Relaxed point defects in AlIn4As5 (R3m)

Each is one defect in a periodic cell, named by the atoms that it adds and removes. Nearby atoms may have rearranged, and its site needn't be the most stable one. Unless it was free, the lattice is the bulk crystal's, which may come from another functional.

One As vacancy (Al7As34In28, charge +3), relaxed in r2SCAN:
69
Lattice="-8.5131 -7.3726 0 2.1283 -11.0588 0 0 -2.4575 17.4045" pbc="T T T"
Al -4.257 -14.747 0.08
Al -6.38 -11.06 0.06
Al -2.121 -11.057 0.064
Al 2.124 -11.063 0.065
Al -4.252 -7.373 0.072
Al 0.004 -7.372 0.074
Al -2.128 -3.681 0.068
As -6.386 -18.458 2.509
As -4.255 -14.743 2.53
As -6.383 -11.062 2.514
As -2.106 -11.051 2.511
As -4.25 -7.373 2.516
As 0.006 -7.368 2.525
As -2.149 -3.673 2.515
In -6.376 -16.011 3.367
In -4.226 -12.278 3.374
In 0.007 -12.294 3.429
In -6.369 -8.61 3.388
In -2.118 -8.603 3.395
In -4.253 -4.93 3.403
In -0.016 -4.905 3.373
As -6.392 -16.06 6.037
As -4.185 -12.269 6.045
As -6.391 -8.576 6.034
As -2.15 -8.63 6.042
As -4.221 -4.937 6.049
As -0.057 -4.879 6.048
As -0.001 -12.295 6.074
In -6.376 -13.538 6.38
In -4.202 -17.195 6.944
In -0.042 -9.85 6.948
In -4.296 -9.821 6.935
In 0.032 -2.43 6.944
In -2.089 -13.577 6.953
In -2.117 -6.215 6.955
As -4.313 -17.231 9.591
As -2.093 -13.481 9.602
As -4.22 -9.859 9.585
As 0.024 -9.847 9.599
As -2.162 -6.116 9.602
As -0.015 -2.465 9.596
In -4.285 -7.393 10.547
In -6.406 -18.446 10.627
In -2.103 -11.064 10.609
In -2.104 -3.684 10.615
In -3.831 -14.988 10.756
In -6.372 -10.596 10.771
In -0.418 -7.605 10.772
As -6.385 -18.461 13.226
As -0.049 -14.725 13.219
As -2.104 -11.016 13.214
As -4.266 -7.365 13.181
As -4.291 -14.718 13.264
As -6.387 -11.069 13.283
As 0.021 -7.34 13.276
In -6.384 -16.034 14.154
In -2.141 -15.998 14.163
In -4.194 -12.252 14.154
In -0.005 -12.285 14.163
In -6.359 -8.584 14.178
In -2.145 -8.577 14.167
In -0.059 -4.871 14.157
As -6.388 -15.97 16.786
As -2.138 -15.971 16.793
As -4.256 -12.281 16.785
As -0.004 -12.279 16.792
As -6.387 -8.598 16.805
As -2.133 -8.589 16.796
As -0.005 -4.912 16.784

One As vacancy (Al7As34In28, charge -3), relaxed in r2SCAN:
69
Lattice="-8.5131 -7.3726 0 2.1283 -11.0588 0 0 -2.4575 17.4045" pbc="T T T"
Al -4.248 -14.735 0.058
Al -6.376 -11.071 0.09
Al -2.114 -11.073 0.095
Al -8.507 -7.385 0.06
Al -4.242 -7.377 0.073
Al 0.002 -7.375 0.062
Al -2.126 -3.696 0.088
As -6.379 -18.449 2.506
As -4.268 -14.736 2.507
As -6.386 -11.073 2.545
As -4.253 -7.375 2.532
As -0.012 -7.373 2.517
As -2.125 -3.699 2.543
As -2.134 -11.078 2.555
In -6.385 -15.993 3.437
In -4.266 -12.312 3.547
In 0.019 -12.3 3.478
In -6.377 -8.614 3.48
In -2.123 -8.623 3.496
In -4.27 -4.914 3.467
In 0.009 -4.936 3.536
As -6.388 -15.964 6.039
As 0.033 -12.314 6.108
As -6.388 -8.63 6.111
As -2.154 -8.638 6.131
As -4.292 -4.902 6.089
As -4.415 -12.401 6.177
As 0.104 -5.032 6.163
In -4.299 -17.224 7.025
In -2.151 -13.475 7
In 0.053 -9.844 7.02
In -2.14 -6.126 6.997
In -4.273 -9.933 7.055
In 0.018 -2.567 7.058
In -6.402 -13.771 7.615
As -2.046 -13.393 9.628
As -2.236 -6.182 9.63
As -4.305 -16.966 9.664
As -4.477 -9.982 9.707
As 0.102 -9.583 9.661
As 0.185 -2.58 9.702
In 0.307 -6.845 10.211
In -4.523 -14.222 10.266
In -6.355 -18.444 10.46
In -2.087 -10.885 10.457
In -4.413 -7.41 10.494
In -2.095 -3.681 10.462
In -6.385 -11.821 10.637
As -4.242 -14.719 13.039
As 0.015 -7.346 13.008
As -2.134 -11.046 13.147
As -6.375 -18.404 13.15
As -6.385 -11.064 13.242
As -4.259 -7.368 13.162
As -2.098 -3.691 13.151
In -6.372 -15.909 14.022
In -2.137 -15.944 14.035
In 0.015 -12.289 14.046
In -2.071 -8.583 14.035
In -4.248 -12.329 14.104
In -6.383 -8.598 14.085
In 0.022 -4.976 14.11
As -6.388 -15.966 16.723
As -2.123 -15.971 16.739
As 0.001 -12.289 16.742
As -2.126 -8.595 16.733
As -4.241 -12.293 16.783
As -6.384 -8.595 16.761
As -0.006 -4.927 16.779

One As vacancy (Al7As34In28, charge +1), relaxed in r2SCAN:
69
Lattice="-8.5131 -7.3726 0 2.1283 -11.0588 0 0 -2.4575 17.4045" pbc="T T T"
Al -4.251 -14.757 0.063
Al -6.381 -11.061 0.077
Al -2.118 -11.061 0.065
Al 2.125 -11.066 0.065
Al -4.25 -7.372 0.065
Al -0.001 -7.375 0.065
Al -2.136 -3.683 0.056
As -6.387 -18.447 2.521
As -4.238 -14.751 2.523
As -6.385 -11.053 2.535
As -2.1 -11.056 2.523
As -4.246 -7.368 2.525
As -0.007 -7.373 2.524
As -2.151 -3.674 2.521
In -6.375 -15.99 3.385
In -4.232 -12.286 3.396
In -6.37 -8.596 3.437
In -2.125 -8.612 3.447
In -0.012 -4.914 3.406
In 0.014 -12.298 3.472
In -4.244 -4.931 3.463
As -6.377 -16.045 6.047
As -4.178 -12.254 6.057
As 0.015 -12.293 6.118
As -6.389 -8.586 6.079
As -2.137 -8.624 6.091
As -4.228 -4.925 6.107
As -0.062 -4.885 6.076
In -6.366 -13.524 6.497
In -4.217 -17.208 7.026
In -2.09 -13.549 7.039
In -4.275 -9.819 7.026
In -0.009 -9.841 7.025
In -2.125 -6.202 7.05
In 0.033 -2.45 7.044
As -4.304 -17.088 9.657
As -2.211 -13.421 9.66
As -4.381 -9.905 9.661
As 0.131 -9.762 9.656
As -2.052 -6.232 9.679
As 0.052 -2.601 9.672
In -4.542 -14.51 10.533
In -2.095 -10.922 10.543
In -2.211 -3.721 10.535
In -6.312 -18.521 10.581
In -6.385 -11.452 10.563
In -4.314 -7.378 10.578
In 0.278 -7.239 10.578
As -6.393 -18.424 13.209
As -4.294 -14.709 13.172
As -0.006 -14.738 13.179
As -6.397 -11.082 13.193
As -2.139 -11.047 13.183
As -4.276 -7.366 13.201
As 0.023 -7.354 13.204
In -6.373 -15.97 14.142
In -2.134 -15.957 14.073
In -4.262 -12.28 14.141
In -0.009 -12.291 14.104
In -6.397 -8.615 14.101
In -2.129 -8.605 14.086
In -0.005 -4.916 14.142
As -2.146 -15.963 16.744
As -6.386 -15.974 16.791
As -4.254 -12.282 16.79
As -0.003 -12.283 16.764
As -6.389 -8.612 16.764
As -2.127 -8.586 16.752
As -0.01 -4.915 16.786

One As vacancy (Al7As34In28, charge -1), relaxed in r2SCAN:
69
Lattice="-8.5131 -7.3726 0 2.1283 -11.0588 0 0 -2.4575 17.4045" pbc="T T T"
Al -6.379 -18.422 0.081
Al -4.24 -14.746 0.051
Al -6.379 -11.076 0.08
Al -2.122 -11.066 0.053
Al -4.249 -7.39 0.062
Al 0.015 -7.366 0.071
Al -2.12 -3.693 0.102
As -6.36 -18.419 2.531
As -4.222 -14.756 2.505
As -6.379 -11.08 2.539
As -2.104 -11.07 2.512
As -4.238 -7.387 2.523
As 0.011 -7.374 2.541
As -2.077 -3.709 2.586
In -4.23 -12.309 3.434
In -6.36 -8.622 3.445
In -6.353 -15.963 3.453
In 0.036 -12.29 3.456
In -2.111 -8.631 3.478
In -4.225 -4.932 3.473
In 0.073 -4.967 3.603
As -6.316 -15.984 6.083
As -4.206 -12.319 6.061
As 0.094 -12.268 6.091
As -6.351 -8.674 6.073
As -2.109 -8.638 6.124
As -4.211 -4.927 6.108
As 0.213 -5.07 6.299
In -4.217 -17.295 6.976
In -2.037 -13.491 6.966
In -4.23 -9.902 7.048
In -2.072 -6.168 7.045
In 0.043 -2.55 7.025
In 0.078 -9.809 7.057
In -6.019 -13.71 7.411
As -4.27 -17.17 9.606
As -2.129 -13.347 9.598
As -4.535 -10.061 9.687
As 0.083 -9.5 9.698
As -2.225 -6.234 9.679
As -0.086 -2.464 9.656
In -4.507 -14.516 9.989
In -6.414 -18.389 10.521
In -2.115 -10.851 10.502
In -2.261 -3.72 10.501
In -6.759 -11.534 10.592
In -4.385 -7.529 10.551
In 0.225 -6.834 10.582
As -4.346 -14.682 12.861
As -6.406 -18.398 13.175
As -0.023 -14.728 13.164
As -6.45 -11.064 13.206
As -2.165 -11.032 13.164
As -4.298 -7.369 13.187
As -0.036 -7.346 13.203
In -6.365 -15.916 14.044
In -2.213 -15.917 13.972
In -4.297 -12.329 14.038
In -0.018 -12.27 14.074
In -6.42 -8.605 14.092
In -2.15 -8.597 14.108
In -0.036 -4.929 14.175
As -6.37 -15.966 16.731
As -2.14 -15.965 16.698
As -4.259 -12.302 16.729
As -0.001 -12.276 16.753
As -6.385 -8.605 16.758
As -2.129 -8.596 16.775
As -0.009 -4.908 16.819

One As vacancy (Al7As34In28, charge +2, atomic moments summing to 0.4 μB), relaxed in r2SCAN:
69
Lattice="-8.5131 -7.3726 0 2.1283 -11.0588 0 0 -2.4575 17.4045" pbc="T T T"
Al -4.254 -14.753 0.074
Al -6.382 -11.064 0.069
Al -2.123 -11.062 0.068
Al 2.124 -11.062 0.068
Al -4.248 -7.373 0.067
Al 0 -7.374 0.072
Al -2.13 -3.686 0.064
As -6.388 -18.445 2.518
As -4.249 -14.747 2.529
As -6.386 -11.059 2.525
As -2.113 -11.056 2.521
As -4.249 -7.371 2.519
As -0.004 -7.371 2.527
As -2.147 -3.677 2.52
In -6.379 -15.993 3.389
In -4.238 -12.286 3.397
In 0.007 -12.296 3.44
In -6.372 -8.604 3.407
In -2.124 -8.608 3.424
In -4.25 -4.929 3.43
In -0.012 -4.913 3.399
As -6.387 -16.05 6.053
As -4.19 -12.266 6.061
As 0.005 -12.296 6.083
As -6.387 -8.592 6.052
As -2.139 -8.622 6.068
As -4.231 -4.932 6.074
As -0.059 -4.886 6.068
In -6.376 -13.533 6.501
In -4.214 -17.213 6.972
In -2.09 -13.562 6.987
In -0.026 -9.854 6.986
In -4.276 -9.821 6.976
In -2.128 -6.2 7.003
In 0.028 -2.439 6.984
As -4.301 -17.195 9.61
As -2.139 -13.429 9.621
As -4.294 -9.867 9.618
As 0.08 -9.801 9.623
As -2.125 -6.169 9.638
As -0.011 -2.515 9.622
In -6.362 -18.483 10.603
In -4.137 -14.788 10.637
In -2.094 -10.973 10.577
In -4.294 -7.391 10.571
In -0.025 -7.387 10.637
In -2.171 -3.706 10.574
In -6.4 -10.997 10.656
As -6.389 -18.441 13.214
As -4.29 -14.717 13.233
As -0.022 -14.733 13.197
As -6.395 -11.071 13.249
As -2.12 -11.035 13.196
As -4.269 -7.365 13.192
As 0.02 -7.35 13.237
In -6.384 -16.001 14.15
In -2.13 -15.979 14.119
In -4.229 -12.264 14.145
In -0.004 -12.291 14.136
In -6.378 -8.592 14.14
In -2.135 -8.594 14.12
In -0.03 -4.902 14.152
As -6.387 -15.975 16.789
As -2.142 -15.97 16.771
As -4.256 -12.284 16.786
As -0.006 -12.282 16.779
As -6.387 -8.606 16.785
As -2.128 -8.589 16.769
As -0.008 -4.913 16.789

One As vacancy (Al7As34In28, charge -2, atomic moments summing to 0.5 μB), relaxed in r2SCAN:
69
Lattice="-8.5131 -7.3726 0 2.1283 -11.0588 0 0 -2.4575 17.4045" pbc="T T T"
Al -4.24 -14.747 0.054
Al -6.375 -11.072 0.084
Al -2.114 -11.071 0.07
Al -8.504 -7.376 0.072
Al -4.244 -7.385 0.068
Al 0.012 -7.375 0.068
Al -2.121 -3.695 0.093
As -6.36 -18.439 2.52
As -4.233 -14.755 2.504
As -6.373 -11.08 2.539
As -2.105 -11.078 2.527
As -4.236 -7.387 2.528
As 0.011 -7.379 2.531
As -2.095 -3.708 2.561
In -6.357 -15.984 3.447
In -4.232 -12.315 3.473
In 0.039 -12.301 3.468
In -6.358 -8.623 3.465
In -2.106 -8.633 3.484
In -4.236 -4.93 3.473
In 0.048 -4.953 3.563
As -6.338 -15.975 6.063
As -4.292 -12.362 6.097
As 0.071 -12.285 6.1
As -6.36 -8.651 6.095
As -2.122 -8.639 6.125
As -4.242 -4.918 6.101
As 0.152 -5.043 6.222
In -4.247 -17.261 7.014
In -2.084 -13.485 6.982
In -4.24 -9.925 7.042
In 0.076 -9.819 7.037
In -2.099 -6.152 7.025
In 0.037 -2.551 7.041
In -6.202 -13.711 7.48
As -4.278 -17.047 9.644
As -2.105 -13.366 9.612
As -4.509 -10.037 9.689
As 0.096 -9.533 9.68
As -2.236 -6.215 9.658
As 0.038 -2.519 9.683
In -4.579 -14.33 10.127
In 0.246 -6.848 10.45
In -6.374 -18.406 10.491
In -2.099 -10.869 10.48
In -4.409 -7.481 10.523
In -2.198 -3.7 10.478
In -6.601 -11.679 10.593
As -4.302 -14.7 12.959
As -0.023 -7.348 13.131
As -6.402 -18.396 13.163
As -0.011 -14.737 13.155
As -6.425 -11.067 13.213
As -2.159 -11.035 13.156
As -4.291 -7.368 13.175
In -6.371 -15.911 14.047
In -2.189 -15.928 14.01
In -4.282 -12.329 14.071
In -0.012 -12.277 14.058
In -6.415 -8.603 14.082
In -2.13 -8.591 14.079
In -0.019 -4.941 14.142
As -6.377 -15.968 16.735
As -2.13 -15.971 16.723
As 0.003 -12.285 16.745
As -4.248 -12.297 16.755
As -6.383 -8.606 16.755
As -2.125 -8.598 16.759
As -0.007 -4.916 16.798

One Al vacancy (Al6As35In28, charge -3), loosely relaxed in r2SCAN:
69
Lattice="-8.5131 -7.3726 0 2.1283 -11.0588 0 0 -2.4575 17.4045" pbc="T T T"
Al -4.155 -14.785 0.035
Al -6.475 -11.12 0.035
Al -2.153 -10.957 0.033
Al -0.035 -7.427 0.034
Al -4.273 -7.311 0.036
Al -2.062 -3.696 0.034
As -6.381 -18.432 2.082
As -4.273 -14.747 2.52
As -2.127 -11.074 2.516
As -6.379 -11.047 2.518
As -4.263 -7.384 2.517
As 0.018 -7.379 2.518
As -2.132 -3.675 2.519
In -6.375 -16.144 3.334
In 0.143 -12.213 3.326
In -6.516 -8.527 3.332
In -4.255 -12.297 3.416
In -2.121 -8.613 3.399
In -4.253 -4.921 3.4
In 0.01 -4.923 3.397
As -6.39 -15.977 6.026
As 0.004 -12.284 6.019
As -6.397 -8.591 6.022
As -4.258 -12.285 6.076
As -2.124 -8.6 6.071
As -4.266 -4.92 6.07
As -0.002 -4.905 6.066
In -4.272 -17.215 6.989
In -6.384 -13.532 6.976
In -2.107 -13.522 6.975
In -4.265 -9.822 6.971
In 0.02 -9.848 6.984
In -2.122 -6.146 6.987
In 0.004 -2.446 6.982
As -4.268 -17.202 9.641
As -6.387 -13.508 9.631
As -2.123 -13.517 9.63
As -4.275 -9.82 9.624
As 0.003 -9.835 9.634
As -2.123 -6.131 9.635
As -0.004 -2.45 9.632
In -6.381 -18.444 10.614
In -4.252 -14.747 10.578
In -6.39 -11.058 10.6
In -2.136 -11.059 10.56
In -4.247 -7.369 10.57
In 0.008 -7.384 10.571
In -2.116 -3.684 10.606
As -6.39 -18.46 13.24
As -4.263 -14.736 13.209
As 0.022 -14.721 13.231
As -2.141 -11.06 13.185
As -6.423 -11.034 13.229
As -4.264 -7.359 13.194
As 0.005 -7.364 13.195
In -2.104 -15.965 14.145
In -4.279 -12.27 14.146
In -2.124 -8.604 14.125
In -6.386 -16 14.15
In -0.028 -12.276 14.255
In -6.355 -8.59 14.261
In 0.001 -4.943 14.261
As -6.361 -16.034 16.793
As -2.095 -15.909 16.788
As -4.34 -12.274 16.789
As -2.123 -8.599 16.771
As -0.029 -12.286 16.856
As -6.371 -8.586 16.862
As -0.003 -4.914 16.863

One Al vacancy (Al6As35In28, charge -2, atomic moments summing to 0.5 μB), relaxed in r2SCAN:
69
Lattice="-8.5131 -7.3726 0 2.1283 -11.0588 0 0 -2.4575 17.4045" pbc="T T T"
Al -6.482 -11.121 0.041
Al -2.168 -10.947 0.031
Al -0.047 -7.427 0.05
Al -2.083 -3.681 0.044
Al -4.193 -14.739 0.077
Al -4.232 -7.354 0.067
As -6.337 -18.411 2.074
As -4.271 -14.736 2.543
As -2.123 -11.057 2.506
As -6.376 -11.04 2.516
As -4.245 -7.374 2.535
As 0.032 -7.379 2.524
As -2.11 -3.66 2.517
In 0.137 -12.192 3.301
In -6.489 -8.519 3.34
In -6.37 -16.14 3.362
In -4.249 -12.279 3.436
In -2.105 -8.604 3.419
In -4.24 -4.901 3.413
In 0.021 -4.921 3.416
As -6.387 -15.976 6.04
As 0.014 -12.276 5.994
As -6.393 -8.587 6.022
As -4.255 -12.28 6.085
As -2.12 -8.6 6.078
As -4.257 -4.914 6.073
As -0.001 -4.906 6.075
In -4.264 -17.212 6.991
In -6.381 -13.534 6.981
In -2.096 -13.512 6.968
In 0.022 -9.854 6.984
In -4.267 -9.816 6.974
In -2.121 -6.148 7.001
In 0.005 -2.441 6.974
As -4.269 -17.206 9.64
As -6.389 -13.514 9.631
As -2.122 -13.515 9.622
As -4.277 -9.821 9.624
As 0.002 -9.846 9.629
As -2.132 -6.136 9.649
As -0.009 -2.453 9.625
In -6.383 -18.45 10.606
In -4.249 -14.75 10.564
In -6.393 -11.062 10.581
In -2.139 -11.061 10.554
In -4.258 -7.378 10.582
In 0.006 -7.395 10.557
In -2.121 -3.685 10.6
As -6.414 -18.463 13.238
As -4.269 -14.74 13.201
As 0.011 -14.731 13.231
As -6.431 -11.061 13.216
As -2.152 -11.065 13.179
As -4.274 -7.368 13.216
As -0.001 -7.386 13.179
In -6.388 -16.002 14.144
In -2.119 -15.967 14.148
In -4.281 -12.279 14.143
In -2.126 -8.615 14.125
In -6.394 -8.621 14.216
In -0.012 -4.966 14.227
In -0.046 -12.287 14.251
As -6.38 -16.038 16.792
As -2.107 -15.909 16.796
As -4.358 -12.291 16.789
As -0.049 -12.284 16.848
As -2.122 -8.582 16.772
As -6.275 -8.547 16.835
As -0.01 -4.947 16.82

One In vacancy (Al7As35In27, charge -3), loosely relaxed in r2SCAN:
69
Lattice="-8.5131 -7.3726 0 2.1283 -11.0588 0 0 -2.4575 17.4045" pbc="T T T"
Al -6.38 -11.066 0.049
Al -2.115 -11.056 0.047
Al -6.379 -18.426 0.062
Al -4.257 -14.75 0.068
Al -4.255 -7.371 0.051
Al 0.011 -7.376 0.071
Al -2.125 -3.69 0.063
As -6.386 -18.429 2.521
As -4.257 -14.743 2.53
As -6.383 -11.056 2.512
As -2.122 -11.052 2.511
As -4.259 -7.374 2.516
As 0.004 -7.363 2.533
As -2.135 -3.685 2.525
In -6.38 -15.981 3.491
In -4.246 -12.286 3.469
In 0.006 -12.292 3.482
In -6.381 -8.605 3.481
In -2.118 -8.603 3.477
In -4.257 -4.928 3.484
In 0.007 -4.905 3.479
As -6.388 -16.006 6.114
As -4.258 -12.284 6.099
As 0.014 -12.284 6.105
As -6.415 -8.591 6.103
As -2.113 -8.616 6.11
As -4.285 -4.933 6.116
As 0.005 -4.89 6.11
In -6.385 -13.548 7.032
In -2.107 -13.526 7.039
In -4.273 -9.817 7.036
In -2.119 -6.151 7.028
In -4.261 -17.223 7.184
In 0.004 -9.851 7.165
In 0.004 -2.463 7.177
As -6.391 -13.501 9.662
As -2.145 -13.542 9.671
As -4.248 -9.797 9.667
As -2.108 -6.138 9.661
As -4.621 -17.417 9.784
As 0.329 -10.062 9.762
As 0.006 -2.025 9.77
In -4.266 -14.907 10.48
In -6.503 -10.983 10.469
In -2.02 -11.004 10.467
In 0.011 -7.55 10.462
In -4.372 -7.27 10.471
In -1.971 -3.611 10.467
As -6.382 -18.426 12.804
As -4.289 -14.753 13.167
As 0.005 -14.719 13.158
As -2.108 -11.073 13.153
As -6.385 -11.026 13.156
As -4.27 -7.371 13.157
As 0.023 -7.385 13.153
In -6.383 -16.125 14.032
In -2.123 -15.97 14.047
In -4.254 -12.289 14.039
In 0.135 -12.222 14.024
In -2.119 -8.61 14.042
In -6.495 -8.527 14.022
In 0.009 -4.923 14.044
As -6.387 -15.977 16.736
As -2.131 -15.97 16.744
As -4.258 -12.284 16.734
As 0.009 -12.275 16.732
As -6.392 -8.59 16.731
As -2.128 -8.598 16.741
As -0.002 -4.912 16.742

One In vacancy (Al7As35In27, charge -2, atomic moments summing to 0.6 μB), relaxed in r2SCAN:
69
Lattice="-8.5131 -7.3726 0 2.1283 -11.0588 0 0 -2.4575 17.4045" pbc="T T T"
Al -6.381 -11.066 0.049
Al -6.38 -18.423 0.058
Al -4.255 -14.752 0.065
Al -2.118 -11.058 0.052
Al -4.248 -7.371 0.05
Al 0.014 -7.376 0.068
Al -2.121 -3.691 0.06
As -6.388 -18.429 2.517
As -4.256 -14.744 2.526
As -6.384 -11.057 2.511
As -2.124 -11.054 2.514
As -4.256 -7.376 2.512
As 0.005 -7.363 2.528
As -2.135 -3.685 2.522
In -6.38 -15.981 3.48
In -4.247 -12.288 3.459
In 0.005 -12.292 3.472
In -6.38 -8.606 3.457
In -2.116 -8.604 3.464
In -4.257 -4.931 3.472
In 0.005 -4.908 3.47
As -6.401 -16.007 6.111
As -4.26 -12.285 6.097
As 0 -12.275 6.102
As -6.407 -8.588 6.085
As -2.121 -8.607 6.1
As -4.285 -4.932 6.109
As -0.001 -4.895 6.106
In -6.385 -13.547 7.02
In -2.115 -13.533 7.03
In -4.269 -9.819 7.025
In -2.126 -6.149 7.025
In -4.265 -17.226 7.147
In 0.005 -2.449 7.11
In -0.017 -9.843 7.157
As -4.589 -17.42 9.749
As -6.419 -13.511 9.659
As -2.168 -13.541 9.669
As 0.323 -10.055 9.743
As -4.224 -9.793 9.662
As -2.1 -6.113 9.664
As 0.028 -2.131 9.721
In -4.304 -14.884 10.517
In -6.435 -10.979 10.509
In -2.012 -10.996 10.482
In -0.013 -7.547 10.489
In -4.363 -7.267 10.486
In -2.038 -3.592 10.52
As -6.374 -18.428 12.834
As -4.291 -14.76 13.177
As 0.011 -14.704 13.18
As -2.099 -11.073 13.156
As -6.375 -11.019 13.171
As -4.27 -7.376 13.158
As 0.031 -7.393 13.159
In 0.017 -4.926 14.048
In -6.382 -16.136 14.059
In -2.119 -15.975 14.055
In -4.242 -12.288 14.052
In 0.141 -12.205 14.053
In -2.119 -8.61 14.052
In -6.495 -8.517 14.051
As -6.385 -15.974 16.746
As -2.128 -15.969 16.743
As -4.258 -12.283 16.738
As 0.001 -12.276 16.743
As -6.385 -8.594 16.742
As -2.124 -8.598 16.739
As -0.001 -4.909 16.738

One interstitial As atom (Al7As36In28, charge +1), loosely relaxed in r2SCAN:
71
Lattice="-8.5131 -7.3726 0 2.1283 -11.0588 0 0 -2.4575 17.4045" pbc="T T T"
Al -6.128 -17.936 0.114
Al -4.209 -14.636 0.105
Al -6.34 -11.147 0.132
Al -2.23 -11.021 0.109
Al -4.249 -7.435 0.117
Al -0.029 -7.282 0.15
Al -2.302 -3.858 0.09
As -6.37 -18.381 2.489
As -4.264 -14.708 2.547
As -2.172 -11.028 2.543
As -2.152 -3.688 2.522
As -6.411 -11.043 2.562
As -4.263 -7.354 2.551
As -0.015 -7.351 2.578
In -0.015 -12.268 3.359
In -6.382 -8.58 3.449
In -6.377 -15.943 3.474
In -4.274 -12.271 3.49
In -2.142 -8.588 3.482
In -4.275 -4.9 3.472
In -0.019 -4.9 3.478
As -0.004 -12.289 6.007
As -6.401 -15.968 6.097
As -4.279 -12.278 6.107
As -6.409 -8.589 6.074
As -2.148 -8.603 6.103
As -4.276 -4.916 6.094
As -0.02 -4.905 6.101
In -4.271 -17.209 7.001
In -6.4 -13.519 7.005
In -2.123 -13.512 6.956
In -0.008 -9.862 6.963
In -4.281 -9.826 6.997
In -2.139 -6.151 6.994
In -0.014 -2.449 6.98
As -4.279 -17.217 9.637
As -6.408 -13.524 9.64
As -2.159 -13.526 9.594
As -0.02 -9.876 9.601
As -4.288 -9.829 9.63
As -2.146 -6.156 9.625
As -0.012 -2.456 9.616
In -6.398 -18.452 10.55
In -4.27 -14.769 10.525
In -6.401 -11.072 10.542
In -2.157 -11.084 10.503
In -4.263 -7.382 10.538
In -0.015 -7.427 10.48
In -2.145 -3.689 10.476
As -0.025 -14.728 13.127
As -2.214 -11.065 13.145
As -0.035 -7.521 13.126
As -6.41 -18.44 13.198
As -4.272 -14.763 13.172
As -6.4 -11.066 13.193
As -4.285 -7.364 13.176
In 0.01 -5.064 13.899
In -6.368 -16.001 14.122
In -2.133 -15.977 14.107
In -4.287 -12.333 14.107
In -0.07 -12.229 14.074
In -6.404 -8.609 14.1
In -2.196 -8.64 14.111
As -1.016 -3.337 15.996
As -6.157 -8.415 16.741
As -0.107 -5.469 16.71
As -6.396 -16.007 16.782
As -2.144 -15.905 16.77
As -4.345 -12.305 16.765
As -0.203 -12.156 16.797
As -2.194 -8.702 16.763

One interstitial As atom (Al7As36In28, charge +3), relaxed in r2SCAN:
71
Lattice="-8.5131 -7.3726 0 2.1283 -11.0588 0 0 -2.4575 17.4045" pbc="T T T"
Al -4.253 -14.744 0.099
Al -6.402 -11.051 0.125
Al -2.116 -11.058 0.11
Al -8.509 -7.383 0.109
Al -4.258 -7.377 0.114
Al -0.003 -7.366 0.11
Al -2.125 -3.684 0.106
As -6.385 -18.423 2.545
As -4.257 -14.743 2.537
As -2.123 -11.053 2.541
As -4.265 -7.375 2.55
As -0.005 -7.368 2.544
As -2.137 -3.687 2.541
As -6.39 -11.054 2.556
In -6.38 -15.973 3.433
In -4.249 -12.29 3.423
In 0.009 -12.292 3.428
In -6.388 -8.602 3.446
In -2.126 -8.604 3.434
In -4.257 -4.923 3.435
In -0.003 -4.918 3.43
As -6.404 -15.955 6.078
As -4.256 -12.291 6.052
As 0.007 -12.285 6.055
As -6.388 -8.629 6.088
As -2.129 -8.601 6.063
As -4.234 -4.909 6.077
As -0.006 -4.917 6.054
In -4.252 -17.211 6.82
In -6.382 -13.499 6.938
In -2.118 -13.508 6.921
In -4.233 -9.85 6.935
In -0.005 -9.846 6.938
In -2.105 -6.163 6.948
In -0.012 -2.481 6.944
As -6.433 -13.482 9.583
As -2.067 -13.502 9.563
As -4.27 -9.882 9.58
As -0.045 -9.803 9.587
As -2.082 -6.131 9.59
As -0.006 -2.517 9.588
As -4.265 -17.198 9.664
In -6.51 -18.521 10.424
In -4.247 -14.588 10.4
In -4.128 -7.453 10.426
In -6.384 -11.058 10.534
In -2.131 -11.076 10.483
In 0.018 -7.386 10.529
In -2.126 -3.711 10.527
As -4.287 -17.167 12.279
As -4.23 -14.749 13.141
As -2.172 -11.096 13.134
As -6.367 -18.416 13.176
As -6.412 -11.105 13.168
As -4.274 -7.345 13.165
As -0.056 -7.344 13.164
As -2.056 -3.645 13.157
In -6.494 -15.893 14.225
In -1.985 -15.909 14.212
In -0.115 -12.314 14.199
In -4.283 -12.187 14.226
In -6.377 -8.721 14.225
In -2.047 -8.687 14.183
In -0.001 -4.923 14.186
As -6.391 -15.96 16.833
As -2.13 -15.964 16.821
As -4.263 -12.3 16.831
As 0.007 -12.269 16.811
As -6.389 -8.6 16.832
As -2.147 -8.596 16.802
As -0.009 -4.912 16.809
